Relaxed structures from a DFT study of N on O's site next to a vacancy of O in HfSiO4 (I41/amd)

They can include metastable forms, forms that only their symmetry keeps from distorting, and reference structures, such as a clean host or a free molecule. Many lattices were held, and may come from another functional. Learned potentials proposed many of the starting structures, and made any amorphous part.

A supercell with the defect (30 Hf, 1 N, 118 O and 30 Si atoms, charge +1), relaxed in r2SCAN:
179
Lattice="9.8718 3.2906 8.9562 3.2906 -9.8718 -8.9562 -3.2906 9.8718 -8.9562" pbc="T T T"
O -0.001 0.399 -16.942
Si -0.004 1.565 -15.755
O 1.22 -1.667 -15.25
O 1.205 1.567 -14.661
Hf 3.286 1.645 -14.199
O 3.293 -0.425 -13.774
O -0.011 3.701 -13.136
Si 3.292 -1.631 -12.684
Hf 0.006 1.632 -12.721
O 2.076 -4.903 -12.257
O 2.069 1.648 -12.3
O 4.499 1.648 -12.282
O 2.074 -1.632 -11.605
O 4.507 -1.626 -11.607
Si 3.297 -4.864 -11.201
Si 3.281 1.658 -11.21
Hf 0 4.922 -11.174
O -0.006 0.417 -10.784
O 6.615 0.429 -10.786
O 0.025 2.847 -10.798
O 6.552 2.862 -10.781
O 3.297 -6.084 -10.11
O 3.298 -3.682 -10.099
O 3.275 0.447 -10.125
O 3.286 2.87 -10.125
Hf 3.293 -8.046 -9.718
Hf 3.288 -1.611 -9.698
Si 0.008 1.64 -9.713
Si 6.6 1.644 -9.708
Hf 3.289 4.939 -9.704
O 1.213 -1.688 -9.266
O 5.356 -1.634 -9.279
O -1.203 4.923 -9.258
O 1.224 4.947 -9.278
O 5.37 4.929 -9.303
O 5.356 -4.939 -8.62
O 5.38 1.623 -8.629
O 1.22 1.652 -8.628
O 7.813 1.707 -8.627
O -1.236 8.295 -8.625
Hf 3.303 -4.883 -8.184
Si 6.568 -1.648 -8.194
Hf 3.3 1.662 -8.217
Si 0.012 4.949 -8.195
Si 6.584 4.9 -8.231
O 3.276 -7.012 -7.806
O 3.292 -2.838 -7.787
O 3.288 -0.41 -7.796
O 3.302 3.733 -7.798
O 3.309 6.164 -7.788
O 6.591 6.124 -7.156
O 6.554 -2.863 -7.116
O 6.585 -0.431 -7.119
O 0.022 3.738 -7.11
O 6.565 3.711 -7.131
O -0.003 6.166 -7.119
Hf 6.578 -4.935 -6.71
Si 3.288 -1.62 -6.713
Hf 6.583 1.64 -6.718
Hf 0.004 1.683 -6.742
Si 3.302 4.945 -6.715
Hf 0.002 8.241 -6.713
O 2.035 -4.882 -6.302
O 4.475 -4.919 -6.305
O 8.656 1.62 -6.296
O 2.076 1.663 -6.309
O 4.509 1.661 -6.304
O 2.096 8.235 -6.305
O 4.544 8.272 -6.296
O 8.653 4.87 -5.708
O 8.651 -1.691 -5.608
O 2.061 -1.629 -5.65
O 4.494 -1.633 -5.629
O 2.089 4.942 -5.633
O 4.524 4.951 -5.64
Si 3.26 -4.929 -5.222
Hf 6.57 -1.647 -5.212
Si 9.873 1.628 -5.22
Si 3.291 1.661 -5.229
Hf 6.589 4.929 -5.232
Hf 0.012 4.955 -5.213
Si 3.314 8.237 -5.224
O 0.004 0.493 -4.858
O 6.588 7.163 -4.887
O 6.561 -6.153 -4.818
O 6.566 -3.724 -4.809
O 6.582 0.435 -4.808
O 0.005 2.89 -4.77
O 6.589 2.872 -4.808
O 0.008 7.022 -4.801
O 3.297 7.016 -4.152
O 3.239 -3.725 -4.13
O 9.89 -3.736 -4.143
O 3.29 0.447 -4.148
O 9.874 0.416 -4.14
O 9.865 2.847 -4.146
O 3.286 2.872 -4.143
O 3.333 9.445 -4.137
Si 6.566 -4.94 -3.734
Hf 9.868 -1.656 -3.725
Hf 3.281 -1.629 -3.729
Si 6.591 1.649 -3.732
Si 0.003 1.654 -3.723
Hf 3.3 4.95 -3.728
Si 6.581 8.158 -3.623
O 7.797 4.974 -3.35
O 5.359 -1.651 -3.318
O 7.792 -1.649 -3.306
O 1.229 -1.465 -3.321
O 1.223 4.968 -3.311
O 5.385 4.971 -3.33
O 5.355 -4.94 -2.654
O 7.787 -4.936 -2.661
O 5.372 1.649 -2.658
O 1.198 1.611 -2.614
O 7.802 1.638 -2.649
O 5.349 8.06 -2.59
O 7.814 8.057 -2.591
Hf 9.853 -4.957 -2.257
Si 6.571 -1.65 -2.238
Hf 3.311 1.646 -2.245
Hf 9.872 1.637 -2.235
Si 6.596 4.942 -2.24
Hf 3.286 8.219 -2.218
O 3.253 -2.859 -1.826
O 9.884 -2.88 -1.839
O 3.315 -0.42 -1.823
O 9.868 -0.44 -1.833
O 3.289 3.722 -1.827
O 3.27 6.147 -1.819
O 6.57 -2.863 -1.158
O 6.567 -0.436 -1.157
O 6.601 3.702 -1.188
O 6.589 6.117 -1.125
N 6.578 10.334 -1.136
Si 9.871 -1.661 -0.778
Si 3.265 -1.64 -0.751
Hf 6.582 1.639 -0.749
Si 3.286 4.933 -0.742
Hf 6.579 8.234 -0.688
O 11.097 -4.947 -0.347
O 8.657 1.592 -0.31
O 2.066 1.66 -0.34
O 4.502 1.654 -0.343
O 4.494 8.21 -0.301
O 4.486 -1.664 0.332
O 8.658 -1.67 0.307
O 11.088 -1.661 0.307
O 4.497 4.928 0.338
O 8.669 4.939 0.33
Hf 6.554 -1.642 0.738
Si 3.289 1.652 0.738
Hf 6.582 4.92 0.732
Si 9.87 1.599 0.768
Hf 6.581 11.355 0.759
O 6.576 2.851 1.146
O 6.568 0.423 1.155
O 6.583 6.972 1.19
O 6.582 9.385 1.239
O 3.308 0.435 1.813
O 3.279 2.863 1.82
O 9.871 2.858 1.804
O 9.872 0.406 1.91
Hf 9.864 -1.714 2.123
Si 6.572 1.64 2.23
Si 6.582 8.153 2.29
O 7.803 4.928 2.648
O 5.362 4.926 2.655
O 5.364 1.643 3.315
O 7.799 1.649 3.296
O 7.805 8.188 3.349
Hf 9.864 1.79 3.689
Si 6.584 4.93 3.722
O 9.871 -0.144 4.836
O 6.579 3.719 4.805
Hf 6.576 1.651 5.221
O 8.632 1.821 5.628
Si 9.867 0.981 6.276
O 8.68 4.894 6.34
